Relaxed surfaces of Zr3CAs (Cmcm)

Miller indices refer to the conventional cell with roughly a = 3.5 Å, b = 11.2 Å, c = 8.8 Å. A slab's termination, or an adsorbate's site, needn't be the most stable one. Unless it was free, the lattice is the bulk crystal's, which may come from another functional.

A (010) slab (4 As, 4 C and 12 Zr atoms), relaxed in RPBE with the first 10 atoms held:
20
Lattice="3.5366 0 0 0 8.842 0 0 0 24.9516" pbc="T T F"
Zr 0 4.964 6.337
Zr 0 8.3 6.337
Zr 1.768 2.211 7.108
C 1.768 4.43 7.654
C 1.768 8.833 7.654
Zr 1.768 6.632 8.4
Zr 0 0.485 9.179
Zr 0 3.936 9.179
As 0 6.632 10.504
As 1.768 2.211 10.563
Zr 1.768 4.853 11.838
Zr 1.768 8.41 11.838
Zr 0 2.211 12.721
C 0 4.439 13.339
C 0 8.824 13.339
Zr 0 6.632 13.855
Zr 1.768 0.37 14.847
Zr 1.768 4.051 14.847
As 0 2.211 15.803
As 1.768 6.632 15.964

A (010) slab (4 As, 4 C and 12 Zr atoms), relaxed in RPBE with the first 10 atoms held:
20
Lattice="3.5366 0 0 0 8.842 0 0 0 24.9516" pbc="T T F"
As 1.768 6.632 6.44
As 0 2.211 6.638
Zr 1.768 0.377 7.587
Zr 1.768 4.044 7.587
Zr 0 6.632 8.546
C 0 0 9.099
C 0 4.421 9.099
Zr 0 2.211 9.768
Zr 1.768 4.906 10.563
Zr 1.768 8.357 10.563
As 1.768 2.211 11.901
As 0 6.632 11.915
Zr 0 0.472 13.254
Zr 0 3.949 13.254
Zr 1.768 6.632 14.028
C 1.768 4.433 14.78
C 1.768 8.83 14.78
Zr 1.768 2.211 15.316
Zr 0 4.965 16.095
Zr 0 8.298 16.095

A (010) slab with H added as an adsorbate (8 As, 8 C, 1 H and 24 Zr atoms), relaxed in RPBE with the first 20 atoms held:
41
Lattice="7.0733 0 0 0 8.842 0 0 0 24.9516" pbc="T T F"
As 1.768 6.632 6.44
As 5.305 6.632 6.44
As 0 2.211 6.638
As 3.537 2.211 6.638
Zr 1.768 0.377 7.587
Zr 5.305 0.377 7.587
Zr 1.768 4.044 7.587
Zr 5.305 4.044 7.587
Zr 0 6.632 8.546
Zr 3.537 6.632 8.546
C 0 0 9.099
C 3.537 0 9.099
C 0 4.421 9.099
C 3.537 4.421 9.099
Zr 0 2.211 9.768
Zr 3.537 2.211 9.768
Zr 1.768 4.906 10.563
Zr 5.305 4.906 10.563
Zr 1.768 8.357 10.563
Zr 5.305 8.357 10.563
As 1.768 2.21 11.896
As 5.306 2.21 11.896
As 0 6.631 11.913
As 3.537 6.632 11.914
Zr 3.537 3.946 13.24
Zr 0 0.481 13.26
Zr 3.537 0.481 13.26
Zr 0 3.935 13.268
Zr 1.768 6.634 14.029
Zr 5.305 6.634 14.029
C 1.766 4.437 14.779
C 5.307 4.437 14.779
C 1.764 8.839 14.783
C 5.309 8.839 14.783
Zr 1.835 2.221 15.366
Zr 5.238 2.221 15.366
Zr 0 4.973 16.09
Zr 3.537 4.966 16.097
Zr 0 8.323 16.094
Zr 3.537 8.264 16.086
H 3.537 2.865 16.539

A (010) slab with H added as an adsorbate (8 As, 8 C, 1 H and 24 Zr atoms), relaxed in RPBE with the first 20 atoms held:
41
Lattice="7.0733 0 0 0 8.842 0 0 0 24.9516" pbc="T T F"
As 1.768 6.632 6.44
As 5.305 6.632 6.44
As 0 2.211 6.638
As 3.537 2.211 6.638
Zr 1.768 0.377 7.587
Zr 5.305 0.377 7.587
Zr 1.768 4.044 7.587
Zr 5.305 4.044 7.587
Zr 0 6.632 8.546
Zr 3.537 6.632 8.546
C 0 0 9.099
C 3.537 0 9.099
C 0 4.421 9.099
C 3.537 4.421 9.099
Zr 0 2.211 9.768
Zr 3.537 2.211 9.768
Zr 1.768 4.906 10.563
Zr 5.305 4.906 10.563
Zr 1.768 8.357 10.563
Zr 5.305 8.357 10.563
As 1.771 2.211 11.904
As 5.302 2.211 11.904
As 0 6.632 11.912
As 3.537 6.632 11.91
Zr 0 0.476 13.246
Zr 0 3.945 13.246
Zr 3.537 0.472 13.256
Zr 3.537 3.949 13.256
Zr 1.765 6.632 14.031
Zr 5.308 6.632 14.031
C 1.766 4.434 14.78
C 5.307 4.434 14.78
C 1.766 8.829 14.78
C 5.307 8.829 14.78
Zr 1.729 2.211 15.327
Zr 5.344 2.211 15.327
Zr 0 4.978 16.093
Zr 3.537 4.953 16.087
Zr 0 8.285 16.093
Zr 3.537 8.31 16.087
H 0 2.211 16.574
